Relaxed structures from a DFT study of these cases:
- a 2-atom Cu cluster on fluorinated α-Al2O3(0001), with 15.3 bridging F per nm²
- a single Cu adatom on fluorinated α-Al2O3(0001), with 15.3 bridging F per nm²
- a 3-atom Cu cluster on fluorinated α-Al2O3(0001), with 15.3 bridging F per nm²
- a 4-atom Cu cluster on fluorinated α-Al2O3(0001), with 15.3 bridging F per nm²
- a 5-atom Cu cluster on fluorinated α-Al2O3(0001), with 15.3 bridging F per nm²
- a 6-atom Cu cluster on fluorinated α-Al2O3(0001), with 15.3 bridging F per nm²

They can include metastable forms and reference structures, such as a clean host or a free molecule. Learned potentials proposed many of the starting structures, and made any amorphous part.

A slab (Al42Cu4F42O42), relaxed in r2SCAN+rVV10 with the first 28 atoms held:
130
Lattice="12.5758 0 0 -6.2879 10.891 0 0 0 24.8" pbc="T T F"
F 10.911 0.64 2
F 1.388 1.123 2
F 3.873 1.349 2
F 6.419 2.195 2
F 9.472 2.679 2
F -0.618 2.905 2
F 1.928 3.751 2
F 4.981 4.235 2
F 7.466 4.461 2
F -2.564 5.307 2
F 0.489 5.791 2
F 2.975 6.017 2
F 5.521 6.863 2
F -4.002 7.347 2
F -1.516 7.573 2
F 1.03 8.419 2
F 4.082 8.903 2
F 6.568 9.129 2
F -3.462 9.975 2
F -0.409 10.458 2
F 2.077 10.684 2
Al 5.39 1.037 2.824
Al 0.899 2.593 2.824
Al 8.984 4.149 2.824
Al 4.492 5.705 2.824
Al 0.001 7.261 2.824
Al -4.49 8.817 2.824
Al 3.594 10.373 2.824
Al 2.695 0.518 3.152
Al 10.781 2.075 3.152
Al 6.288 3.631 3.151
Al 1.797 5.186 3.152
Al -2.694 6.742 3.152
Al 5.39 8.299 3.151
Al 0.899 9.853 3.152
O 4.281 0.076 4.065
O 6.778 0.557 4.066
O 9.605 0.924 4.064
O -0.211 1.631 4.065
O 2.287 2.112 4.065
O 5.114 2.48 4.067
O 7.873 3.187 4.065
O 10.371 3.667 4.066
O 0.621 4.035 4.065
O 3.381 4.744 4.064
O 5.88 5.224 4.065
O 8.706 5.591 4.065
O -1.11 6.299 4.064
O 1.389 6.78 4.064
O 4.214 7.148 4.065
O 6.974 7.856 4.064
O -3.103 8.336 4.064
O -0.276 8.704 4.064
O 2.484 9.411 4.065
O 4.982 9.892 4.065
O -4.768 10.259 4.065
Al 0.001 0 4.883
Al 8.088 1.555 4.876
Al 3.592 3.112 4.881
Al -0.897 4.668 4.883
Al 7.187 6.226 4.88
Al 2.694 7.779 4.882
Al -1.796 9.335 4.881
Al 5.39 1.037 5.426
Al 0.898 2.593 5.426
Al 8.986 4.149 5.424
Al 4.489 5.709 5.422
Al 0.001 7.259 5.425
Al -4.491 8.818 5.425
Al 3.596 10.37 5.425
O 8.36 0.109 6.237
O 11.188 0.482 6.241
O 1.112 0.961 6.241
O 3.871 1.669 6.242
O 6.7 2.041 6.249
O 9.194 2.515 6.244
O -0.622 3.224 6.241
O 2.206 3.593 6.241
O 4.701 4.075 6.236
O 7.464 4.777 6.241
O -2.285 5.149 6.239
O 0.214 5.627 6.241
O 2.971 6.336 6.24
O 5.799 6.704 6.243
O 8.297 7.184 6.237
O -1.519 7.893 6.238
O 1.307 8.26 6.24
O 3.807 8.739 6.241
O 6.564 9.447 6.241
O -3.184 9.818 6.24
O -0.684 10.296 6.24
Al 6.276 3.637 7.137
Al 2.695 0.518 7.164
Al 10.783 2.074 7.164
Al 1.797 5.186 7.164
Al -2.691 6.744 7.156
Al 5.39 8.298 7.165
Al 0.896 9.847 7.163
Al 0.001 -0.001 7.479
Al 8.09 1.536 7.467
Al 3.592 3.11 7.479
Al -0.898 4.667 7.481
Al 7.187 6.226 7.477
Al 2.696 7.778 7.478
Al -1.798 9.335 7.478
F 7.051 0.399 8.303
F 9.599 1.241 8.309
F -0.485 1.469 8.308
F 2.566 1.955 8.311
F 5.12 2.801 8.299
F 7.616 3.028 8.321
F -1.932 3.511 8.306
F 0.618 4.352 8.308
F 3.11 4.581 8.307
F 6.165 5.058 8.306
F 8.708 5.907 8.295
F -1.382 6.14 8.306
F 1.666 6.623 8.308
F 4.211 7.464 8.308
F 6.702 7.693 8.309
F -2.828 8.179 8.305
F -0.283 9.018 8.308
F 2.208 9.248 8.307
F 5.258 9.735 8.308
F -4.772 10.576 8.308
F -2.281 10.804 8.308
Cu 7.87 3.36 10.454
Cu 8.986 5.257 11.282
Cu 7.088 1.675 11.875
Cu 8.179 3.575 12.646

A slab (Al42Cu4F42O42), relaxed in PBEsol with the first 28 atoms held:
130
Lattice="12.5758 0 0 -6.2879 10.891 0 0 0 24.8" pbc="T T F"
F 10.911 0.64 2
F 1.388 1.123 2
F 3.873 1.349 2
F 6.419 2.195 2
F 9.472 2.679 2
F -0.618 2.905 2
F 1.928 3.751 2
F 4.981 4.235 2
F 7.466 4.461 2
F -2.564 5.307 2
F 0.489 5.791 2
F 2.975 6.017 2
F 5.521 6.863 2
F -4.002 7.347 2
F -1.516 7.573 2
F 1.03 8.419 2
F 4.082 8.903 2
F 6.568 9.129 2
F -3.462 9.975 2
F -0.409 10.458 2
F 2.077 10.684 2
Al 5.39 1.037 2.824
Al 0.899 2.593 2.824
Al 8.984 4.149 2.824
Al 4.492 5.705 2.824
Al 0.001 7.261 2.824
Al -4.49 8.817 2.824
Al 3.594 10.373 2.824
Al 2.696 0.519 3.168
Al 10.78 2.075 3.168
Al 6.289 3.63 3.168
Al 1.797 5.186 3.167
Al -2.694 6.742 3.168
Al 5.391 8.298 3.167
Al 0.899 9.854 3.168
O 4.28 0.077 4.079
O 6.777 0.556 4.08
O 9.605 0.923 4.081
O -0.211 1.633 4.079
O 2.286 2.112 4.079
O 5.114 2.479 4.079
O 7.873 3.189 4.081
O 10.37 3.668 4.08
O 0.623 4.035 4.079
O 3.382 4.745 4.079
O 5.879 5.224 4.079
O 8.707 5.59 4.079
O -1.109 6.3 4.079
O 1.388 6.78 4.079
O 4.215 7.147 4.079
O 6.975 7.856 4.079
O -3.104 8.336 4.079
O -0.276 8.702 4.079
O 2.484 9.412 4.08
O 4.981 9.892 4.079
O -4.768 10.258 4.079
Al 0 0 4.903
Al 8.085 1.556 4.909
Al 3.594 3.112 4.903
Al -0.897 4.667 4.904
Al 7.188 6.224 4.904
Al 2.695 7.78 4.904
Al -1.795 9.335 4.904
Al 5.391 1.037 5.439
Al 0.9 2.593 5.438
Al 8.984 4.149 5.439
Al 4.492 5.706 5.438
Al 0 7.26 5.438
Al -4.491 8.817 5.438
Al 3.594 10.373 5.439
O 8.36 0.113 6.266
O 11.191 0.483 6.263
O 1.114 0.96 6.265
O 3.87 1.669 6.266
O 6.698 2.039 6.267
O 9.196 2.516 6.267
O -0.621 3.225 6.264
O 2.207 3.595 6.265
O 4.705 4.072 6.264
O 7.461 4.782 6.264
O -2.285 5.151 6.265
O 0.214 5.627 6.265
O 2.971 6.337 6.265
O 5.799 6.707 6.265
O 8.298 7.184 6.264
O -1.521 7.892 6.264
O 1.308 8.262 6.264
O 3.807 8.74 6.265
O 6.564 9.448 6.265
O -3.183 9.818 6.265
O -0.685 10.294 6.264
Al 2.696 0.518 7.19
Al 10.781 2.074 7.189
Al 6.287 3.631 7.185
Al 1.797 5.187 7.19
Al -2.694 6.742 7.19
Al 5.39 8.299 7.191
Al 0.898 9.853 7.189
Al 0.002 0 7.505
Al 8.086 1.554 7.518
Al 3.592 3.112 7.505
Al -0.898 4.668 7.508
Al 7.186 6.225 7.507
Al 2.695 7.78 7.506
Al -1.796 9.335 7.506
F 7.047 0.397 8.348
F 9.609 1.235 8.347
F -1.926 3.509 8.35
F 8.704 5.91 8.349
F -1.382 6.141 8.35
F -0.28 9.018 8.349
F -0.481 1.47 8.351
F 2.563 1.956 8.351
F 5.108 2.8 8.353
F 7.598 3.034 8.35
F 0.62 4.352 8.35
F 3.108 4.582 8.351
F 6.154 5.069 8.351
F 1.665 6.623 8.351
F 4.212 7.465 8.351
F 6.701 7.695 8.351
F -2.827 8.18 8.35
F 2.209 9.249 8.351
F 5.258 9.736 8.35
F -4.77 10.576 8.351
F -2.281 10.806 8.35
Cu 7.58 3.284 11.481
Cu 7.952 1 11.732
Cu 9.28 4.863 11.681
Cu 9.657 2.577 11.866

A slab (Al42Cu4F42O42), relaxed in rev-vdW-DF2 with the first 28 atoms held:
130
Lattice="12.5758 0 0 -6.2879 10.891 0 0 0 24.8" pbc="T T F"
F 10.911 0.64 2
F 1.388 1.123 2
F 3.873 1.349 2
F 6.419 2.195 2
F 9.472 2.679 2
F -0.618 2.905 2
F 1.928 3.751 2
F 4.981 4.235 2
F 7.466 4.461 2
F -2.564 5.307 2
F 0.489 5.791 2
F 2.975 6.017 2
F 5.521 6.863 2
F -4.002 7.347 2
F -1.516 7.573 2
F 1.03 8.419 2
F 4.082 8.903 2
F 6.568 9.129 2
F -3.462 9.975 2
F -0.409 10.458 2
F 2.077 10.684 2
Al 5.39 1.037 2.824
Al 0.899 2.593 2.824
Al 8.984 4.149 2.824
Al 4.492 5.705 2.824
Al 0.001 7.261 2.824
Al -4.49 8.817 2.824
Al 3.594 10.373 2.824
Al 2.696 0.519 3.176
Al 10.78 2.075 3.176
Al 6.289 3.63 3.176
Al 1.797 5.186 3.176
Al -2.694 6.742 3.176
Al 5.391 8.298 3.176
Al 0.899 9.854 3.176
O 4.279 0.076 4.09
O 6.778 0.556 4.09
O 9.605 0.924 4.09
O -0.211 1.632 4.09
O 2.287 2.111 4.09
O 5.113 2.48 4.09
O 7.873 3.188 4.09
O 10.372 3.667 4.09
O 0.623 4.036 4.09
O 3.381 4.744 4.09
O 5.88 5.224 4.09
O 8.707 5.592 4.089
O -1.11 6.299 4.09
O 1.389 6.779 4.09
O 4.215 7.148 4.09
O 6.974 7.856 4.09
O -3.103 8.335 4.09
O -0.276 8.703 4.09
O 2.483 9.412 4.09
O 4.982 9.891 4.09
O -4.767 10.259 4.09
Al 0.001 0 4.918
Al 8.085 1.556 4.92
Al 3.594 3.112 4.917
Al -0.897 4.667 4.918
Al 7.187 6.224 4.917
Al 2.695 7.78 4.918
Al -1.796 9.335 4.918
Al 5.391 1.037 5.456
Al 0.9 2.593 5.457
Al 8.984 4.149 5.456
Al 4.492 5.707 5.456
Al 0 7.26 5.457
Al -4.491 8.817 5.457
Al 3.594 10.373 5.457
O 8.359 0.111 6.285
O 11.191 0.485 6.284
O 1.115 0.96 6.287
O 3.869 1.668 6.287
O 6.697 2.04 6.285
O 9.198 2.515 6.285
O -0.622 3.223 6.285
O 2.206 3.596 6.287
O 4.707 4.072 6.285
O 7.46 4.781 6.283
O -2.285 5.152 6.285
O 0.216 5.627 6.287
O 2.97 6.335 6.287
O 5.798 6.709 6.287
O 8.3 7.184 6.285
O -1.522 7.891 6.285
O 1.308 8.263 6.286
O 3.809 8.739 6.287
O 6.563 9.447 6.287
O -3.184 9.82 6.287
O -0.684 10.293 6.284
Al 2.696 0.518 7.217
Al 10.781 2.074 7.211
Al 6.288 3.631 7.207
Al 1.797 5.187 7.216
Al -2.694 6.742 7.214
Al 5.39 8.299 7.217
Al 0.898 9.853 7.213
Al 0.002 0 7.536
Al 8.086 1.554 7.543
Al 3.594 3.111 7.536
Al -0.898 4.668 7.538
Al 7.186 6.225 7.536
Al 2.695 7.78 7.537
Al -1.796 9.335 7.537
F 7.032 0.404 8.372
F 9.61 1.222 8.373
F -0.473 1.479 8.381
F 2.552 1.961 8.382
F 5.113 2.787 8.381
F 7.611 3.043 8.371
F -1.941 3.513 8.376
F 0.621 4.339 8.38
F 3.119 4.59 8.381
F 6.143 5.072 8.38
F 8.706 5.895 8.374
F -1.372 6.148 8.379
F 1.653 6.628 8.381
F 4.213 7.452 8.381
F 6.712 7.703 8.381
F -2.84 8.184 8.38
F -0.278 9.005 8.379
F 2.219 9.259 8.38
F 5.246 9.741 8.38
F -4.768 10.564 8.381
F -2.27 10.814 8.38
Cu 7.553 3.291 11.408
Cu 7.93 0.971 11.638
Cu 9.287 4.887 11.556
Cu 9.668 2.566 11.713

A slab (Al42Cu4F42O42), relaxed in PBEsol with the first 28 atoms held:
130
Lattice="12.5758 0 0 -6.2879 10.891 0 0 0 24.8" pbc="T T F"
F 10.911 0.64 2
F 1.388 1.123 2
F 3.873 1.349 2
F 6.419 2.195 2
F 9.472 2.679 2
F -0.618 2.905 2
F 1.928 3.751 2
F 4.981 4.235 2
F 7.466 4.461 2
F -2.564 5.307 2
F 0.489 5.791 2
F 2.975 6.017 2
F 5.521 6.863 2
F -4.002 7.347 2
F -1.516 7.573 2
F 1.03 8.419 2
F 4.082 8.903 2
F 6.568 9.129 2
F -3.462 9.975 2
F -0.409 10.458 2
F 2.077 10.684 2
Al 5.39 1.037 2.824
Al 0.899 2.593 2.824
Al 8.984 4.149 2.824
Al 4.492 5.705 2.824
Al 0.001 7.261 2.824
Al -4.49 8.817 2.824
Al 3.594 10.373 2.824
Al 2.695 0.519 3.168
Al 10.78 2.075 3.168
Al 6.289 3.631 3.167
Al 1.797 5.186 3.168
Al -2.694 6.742 3.168
Al 5.392 8.298 3.167
Al 0.899 9.854 3.167
O 4.28 0.078 4.078
O 6.777 0.556 4.079
O 9.605 0.922 4.08
O -0.21 1.633 4.079
O 2.285 2.112 4.079
O 5.114 2.479 4.08
O 7.874 3.189 4.079
O 10.37 3.667 4.08
O 0.623 4.035 4.079
O 3.382 4.745 4.079
O 5.878 5.223 4.079
O 8.707 5.59 4.08
O -1.109 6.301 4.08
O 1.387 6.781 4.081
O 4.217 7.147 4.079
O 6.976 7.856 4.079
O -3.104 8.335 4.079
O -0.274 8.702 4.082
O 2.484 9.412 4.08
O 4.98 9.89 4.08
O -4.767 10.258 4.079
Al 0.002 0 4.906
Al 8.085 1.558 4.905
Al 3.592 3.112 4.905
Al -0.898 4.667 4.905
Al 7.188 6.223 4.905
Al 2.698 7.779 4.9
Al -1.798 9.336 4.903
Al 5.388 1.042 5.436
Al 0.899 2.592 5.44
Al 8.983 4.149 5.44
Al 4.494 5.703 5.439
Al 0 7.26 5.441
Al -4.49 8.816 5.44
Al 3.597 10.373 5.438
O 8.361 0.108 6.265
O 11.192 0.483 6.262
O 1.113 0.959 6.265
O 3.868 1.669 6.264
O 6.699 2.038 6.264
O 9.197 2.513 6.264
O -0.622 3.225 6.264
O 2.207 3.594 6.265
O 4.706 4.071 6.265
O 7.462 4.78 6.265
O -2.284 5.15 6.264
O 0.215 5.627 6.266
O 2.968 6.334 6.261
O 5.802 6.707 6.262
O 8.3 7.182 6.265
O -1.52 7.892 6.266
O 1.312 8.266 6.275
O 3.804 8.739 6.269
O 6.564 9.448 6.264
O -3.183 9.817 6.265
O -0.69 10.295 6.256
Al 2.695 0.518 7.193
Al 10.783 2.073 7.191
Al 6.289 3.63 7.193
Al 1.795 5.182 7.193
Al -2.694 6.74 7.193
Al 5.396 8.297 7.191
Al 0.883 9.861 7.165
Al 0.002 0 7.511
Al 8.086 1.558 7.513
Al 3.594 3.111 7.509
Al -0.9 4.665 7.51
Al 7.188 6.223 7.509
Al 2.703 7.764 7.501
Al -1.799 9.333 7.509
F 7.042 0.393 8.332
F 9.608 1.225 8.339
F -0.482 1.472 8.349
F -1.933 3.509 8.348
F 3.108 4.584 8.349
F 6.154 5.069 8.35
F 4.219 7.447 8.338
F 6.705 7.696 8.349
F -0.271 9.02 8.341
F 5.248 9.735 8.342
F -2.277 10.806 8.349
F 2.562 1.955 8.35
F 5.111 2.795 8.35
F 7.601 3.027 8.352
F 0.618 4.351 8.351
F 8.704 5.905 8.35
F -1.382 6.138 8.35
F 1.664 6.626 8.351
F -2.826 8.178 8.353
F 2.22 9.253 8.373
F -4.77 10.572 8.35
Cu 2.71 9.829 10.426
Cu 8.124 0.81 11.539
Cu 4.239 8.386 11.478
Cu 3.382 10.272 12.501

A slab (Al42Cu4F42O42), relaxed in rev-vdW-DF2 with the first 28 atoms held:
130
Lattice="12.5758 0 0 -6.2879 10.891 0 0 0 24.8" pbc="T T F"
F 10.911 0.64 2
F 1.388 1.123 2
F 3.873 1.349 2
F 6.419 2.195 2
F 9.472 2.679 2
F -0.618 2.905 2
F 1.928 3.751 2
F 4.981 4.235 2
F 7.466 4.461 2
F -2.564 5.307 2
F 0.489 5.791 2
F 2.975 6.017 2
F 5.521 6.863 2
F -4.002 7.347 2
F -1.516 7.573 2
F 1.03 8.419 2
F 4.082 8.903 2
F 6.568 9.129 2
F -3.462 9.975 2
F -0.409 10.458 2
F 2.077 10.684 2
Al 5.39 1.037 2.824
Al 0.899 2.593 2.824
Al 8.984 4.149 2.824
Al 4.492 5.705 2.824
Al 0.001 7.261 2.824
Al -4.49 8.817 2.824
Al 3.594 10.373 2.824
Al 2.695 0.519 3.177
Al 10.78 2.075 3.177
Al 6.289 3.631 3.176
Al 1.797 5.186 3.177
Al -2.694 6.742 3.177
Al 5.392 8.298 3.176
Al 0.899 9.854 3.176
O 4.279 0.077 4.089
O 6.779 0.556 4.09
O 9.605 0.924 4.09
O -0.212 1.632 4.09
O 2.287 2.112 4.09
O 5.113 2.48 4.09
O 7.872 3.188 4.089
O 10.371 3.667 4.09
O 0.622 4.036 4.09
O 3.381 4.744 4.09
O 5.88 5.223 4.09
O 8.707 5.591 4.09
O -1.11 6.3 4.09
O 1.389 6.78 4.091
O 4.216 7.148 4.09
O 6.975 7.856 4.09
O -3.103 8.335 4.09
O -0.275 8.704 4.092
O 2.483 9.411 4.09
O 4.981 9.89 4.09
O -4.767 10.259 4.09
Al 0.002 0 4.92
Al 8.085 1.557 4.918
Al 3.593 3.112 4.919
Al -0.898 4.667 4.919
Al 7.187 6.223 4.919
Al 2.698 7.779 4.914
Al -1.797 9.336 4.918
Al 5.388 1.041 5.455
Al 0.899 2.592 5.458
Al 8.983 4.149 5.458
Al 4.494 5.703 5.457
Al 0.001 7.26 5.458
Al -4.491 8.816 5.458
Al 3.596 10.372 5.456
O 8.361 0.108 6.285
O 11.19 0.484 6.284
O 1.115 0.959 6.286
O 3.867 1.667 6.285
O 6.698 2.04 6.285
O 9.198 2.514 6.284
O -0.623 3.224 6.285
O 2.206 3.596 6.285
O 4.707 4.071 6.286
O 7.461 4.779 6.286
O -2.285 5.152 6.285
O 0.216 5.627 6.286
O 2.968 6.333 6.283
O 5.8 6.707 6.285
O 8.302 7.182 6.286
O -1.521 7.891 6.287
O 1.311 8.267 6.294
O 3.807 8.739 6.29
O 6.563 9.447 6.287
O -3.184 9.819 6.286
O -0.687 10.296 6.279
Al 2.696 0.518 7.218
Al 10.781 2.074 7.214
Al 6.289 3.63 7.218
Al 1.795 5.182 7.216
Al -2.694 6.741 7.217
Al 5.394 8.297 7.218
Al 0.887 9.86 7.193
Al 0.002 -0.001 7.54
Al 8.085 1.558 7.539
Al 3.595 3.111 7.539
Al -0.899 4.667 7.539
Al 7.188 6.223 7.54
Al 2.701 7.766 7.531
Al -1.798 9.333 7.54
F 7.039 0.397 8.368
F 9.607 1.218 8.37
F -0.473 1.48 8.377
F 2.551 1.96 8.379
F 5.114 2.781 8.379
F 7.612 3.036 8.379
F -1.943 3.515 8.377
F 0.62 4.338 8.38
F 3.119 4.592 8.377
F 6.142 5.073 8.379
F 8.707 5.892 8.379
F -1.371 6.147 8.379
F 1.651 6.629 8.377
F 4.219 7.439 8.368
F 6.715 7.704 8.379
F -2.838 8.183 8.382
F -0.269 9.007 8.371
F 2.232 9.262 8.397
F 5.238 9.741 8.378
F -4.768 10.562 8.379
F -2.268 10.815 8.378
Cu 2.569 9.687 10.634
Cu 3.505 7.803 11.747
Cu 8.298 0.794 11.796
Cu 2.937 9.8 12.857

A slab (Al42Cu5F42O42, net moment 1 μB), relaxed in r2SCAN+rVV10 with the first 28 atoms held:
131
Lattice="12.5758 0 0 -6.2879 10.891 0 0 0 24.8" pbc="T T F"
F 10.911 0.64 2
F 1.388 1.123 2
F 3.873 1.349 2
F 6.419 2.195 2
F 9.472 2.679 2
F -0.618 2.905 2
F 1.928 3.751 2
F 4.981 4.235 2
F 7.466 4.461 2
F -2.564 5.307 2
F 0.489 5.791 2
F 2.975 6.017 2
F 5.521 6.863 2
F -4.002 7.347 2
F -1.516 7.573 2
F 1.03 8.419 2
F 4.082 8.903 2
F 6.568 9.129 2
F -3.462 9.975 2
F -0.409 10.458 2
F 2.077 10.684 2
Al 5.39 1.037 2.824
Al 0.899 2.593 2.824
Al 8.984 4.149 2.824
Al 4.492 5.705 2.824
Al 0.001 7.261 2.824
Al -4.49 8.817 2.824
Al 3.594 10.373 2.824
Al -2.694 6.742 3.15
Al 5.39 8.299 3.15
Al 2.695 0.519 3.15
Al 10.78 2.075 3.151
Al 6.289 3.63 3.15
Al 1.798 5.186 3.15
Al 0.899 9.854 3.15
O 4.28 0.076 4.066
O 6.778 0.556 4.065
O 9.605 0.923 4.066
O -0.211 1.633 4.066
O 2.286 2.112 4.066
O 5.113 2.479 4.065
O 7.873 3.189 4.066
O 10.371 3.669 4.065
O 0.623 4.036 4.065
O 3.382 4.744 4.066
O 5.879 5.224 4.066
O 8.707 5.592 4.066
O -1.109 6.3 4.066
O 1.388 6.78 4.066
O 4.215 7.147 4.066
O 6.975 7.856 4.066
O -3.103 8.335 4.066
O -0.276 8.702 4.066
O 2.484 9.411 4.066
O 4.981 9.891 4.065
O -4.767 10.258 4.066
Al 0.001 0 4.881
Al 8.085 1.556 4.883
Al 3.594 3.112 4.881
Al -0.897 4.668 4.88
Al 7.187 6.224 4.879
Al 2.696 7.78 4.881
Al -1.796 9.336 4.88
Al 5.39 1.037 5.425
Al 0.9 2.593 5.425
Al 8.983 4.148 5.425
Al 4.491 5.705 5.425
Al 0.002 7.261 5.424
Al -4.491 8.817 5.426
Al 3.593 10.373 5.425
O 8.361 0.112 6.241
O 11.192 0.481 6.238
O 1.113 0.961 6.241
O 3.871 1.669 6.242
O 6.697 2.037 6.238
O 9.197 2.516 6.238
O -0.62 3.226 6.239
O 2.206 3.594 6.242
O 4.704 4.073 6.24
O 7.463 4.784 6.241
O -2.286 5.151 6.242
O 0.213 5.63 6.243
O 2.972 6.337 6.243
O 5.798 6.707 6.242
O 8.299 7.184 6.243
O -1.519 7.892 6.241
O 1.308 8.261 6.242
O 3.807 8.741 6.243
O 6.565 9.448 6.243
O -3.184 9.817 6.243
O -0.686 10.295 6.241
Al 2.696 0.519 7.166
Al 10.781 2.074 7.159
Al 6.288 3.629 7.16
Al 1.798 5.186 7.166
Al -2.692 6.744 7.157
Al 5.39 8.3 7.165
Al 0.898 9.854 7.164
Al 0.001 0.002 7.477
Al 8.086 1.554 7.481
Al 3.594 3.111 7.478
Al -0.896 4.666 7.476
Al 7.182 6.224 7.474
Al 2.695 7.78 7.477
Al -1.795 9.336 7.476
F 7.045 0.401 8.305
F 9.608 1.231 8.296
F -0.482 1.472 8.308
F 2.565 1.956 8.313
F 5.111 2.797 8.309
F 7.606 3.036 8.291
F -1.929 3.511 8.306
F 0.618 4.354 8.313
F 3.11 4.582 8.312
F 6.152 5.069 8.31
F 8.7 5.915 8.319
F -1.39 6.132 8.318
F 1.666 6.625 8.313
F 4.21 7.468 8.314
F 6.7 7.692 8.314
F -2.823 8.178 8.313
F -0.281 9.019 8.312
F 2.21 9.249 8.314
F 5.258 9.738 8.314
F -4.772 10.576 8.312
F -2.28 10.804 8.313
Cu 8.999 4.793 10.869
Cu 9.228 0.244 11.349
Cu 9.127 2.538 11.275
Cu 7.053 3.621 11.305
Cu 7.162 1.276 11.445

A slab (Al42Cu5F42O42, net moment 1 μB), relaxed in r2SCAN+rVV10 with the first 28 atoms held:
131
Lattice="12.5758 0 0 -6.2879 10.891 0 0 0 24.8" pbc="T T F"
F 10.911 0.64 2
F 1.388 1.123 2
F 3.873 1.349 2
F 6.419 2.195 2
F 9.472 2.679 2
F -0.618 2.905 2
F 1.928 3.751 2
F 4.981 4.235 2
F 7.466 4.461 2
F -2.564 5.307 2
F 0.489 5.791 2
F 2.975 6.017 2
F 5.521 6.863 2
F -4.002 7.347 2
F -1.516 7.573 2
F 1.03 8.419 2
F 4.082 8.903 2
F 6.568 9.129 2
F -3.462 9.975 2
F -0.409 10.458 2
F 2.077 10.684 2
Al 5.39 1.037 2.824
Al 0.899 2.593 2.824
Al 8.984 4.149 2.824
Al 4.492 5.705 2.824
Al 0.001 7.261 2.824
Al -4.49 8.817 2.824
Al 3.594 10.373 2.824
Al 1.797 5.186 3.15
Al -2.694 6.742 3.15
Al 5.391 8.298 3.15
Al 2.696 0.519 3.15
Al 10.78 2.075 3.15
Al 6.289 3.63 3.15
Al 0.9 9.854 3.15
O 4.28 0.076 4.066
O 6.778 0.556 4.066
O 9.605 0.923 4.066
O -0.211 1.632 4.065
O 2.286 2.111 4.065
O 5.113 2.479 4.066
O 7.873 3.188 4.066
O 10.371 3.668 4.065
O 0.622 4.035 4.065
O 3.382 4.744 4.065
O 5.88 5.224 4.066
O 8.707 5.591 4.066
O -1.11 6.3 4.064
O 1.388 6.78 4.065
O 4.216 7.147 4.065
O 6.975 7.856 4.066
O -3.104 8.336 4.066
O -0.276 8.703 4.065
O 2.484 9.412 4.066
O 4.981 9.892 4.066
O -4.767 10.258 4.066
Al 0.001 0 4.879
Al 8.085 1.556 4.881
Al 3.594 3.112 4.881
Al -0.898 4.669 4.881
Al 7.187 6.223 4.882
Al 2.696 7.779 4.881
Al -1.795 9.335 4.881
Al 5.391 1.038 5.425
Al 0.899 2.593 5.424
Al 8.984 4.149 5.425
Al 4.494 5.704 5.424
Al 0.001 7.262 5.424
Al -4.491 8.815 5.425
Al 3.593 10.372 5.426
O 8.362 0.113 6.242
O 11.189 0.482 6.243
O 1.112 0.96 6.242
O 3.87 1.668 6.243
O 6.698 2.038 6.242
O 9.197 2.517 6.242
O -0.623 3.223 6.241
O 2.209 3.592 6.237
O 4.707 4.072 6.24
O 7.464 4.78 6.242
O -2.286 5.149 6.242
O 0.212 5.628 6.234
O 2.974 6.339 6.238
O 5.799 6.705 6.243
O 8.299 7.184 6.242
O -1.52 7.894 6.241
O 1.308 8.264 6.24
O 3.808 8.741 6.244
O 6.565 9.447 6.243
O -3.185 9.817 6.242
O -0.685 10.297 6.243
Al 2.697 0.517 7.16
Al 10.779 2.076 7.164
Al 6.289 3.63 7.166
Al 1.798 5.188 7.154
Al -2.693 6.742 7.166
Al 5.389 8.296 7.165
Al 0.899 9.854 7.166
Al 8.085 1.556 7.477
Al 3.595 3.115 7.477
Al -0.897 4.669 7.478
Al 7.188 6.222 7.478
Al 2.693 7.779 7.478
Al -1.796 9.335 7.477
Al 6.287 10.887 7.471
F 7.056 0.401 8.313
F 9.602 1.242 8.312
F -0.482 1.465 8.318
F 2.561 1.956 8.311
F 5.109 2.798 8.312
F 7.601 3.025 8.312
F -1.925 3.511 8.314
F 0.627 4.343 8.286
F 3.113 4.59 8.301
F 6.157 5.069 8.313
F 8.703 5.909 8.313
F -1.379 6.141 8.309
F 1.65 6.626 8.294
F 4.209 7.465 8.315
F 6.7 7.691 8.314
F -2.826 8.181 8.313
F -0.281 9.021 8.313
F 2.209 9.248 8.314
F 5.26 9.735 8.314
F -4.775 10.583 8.318
F -2.284 10.804 8.313
Cu 1.039 2.41 10.835
Cu 2.035 4.434 11.271
Cu -0.296 4.214 11.388
Cu 3.008 6.508 11.443
Cu 0.701 6.345 11.47
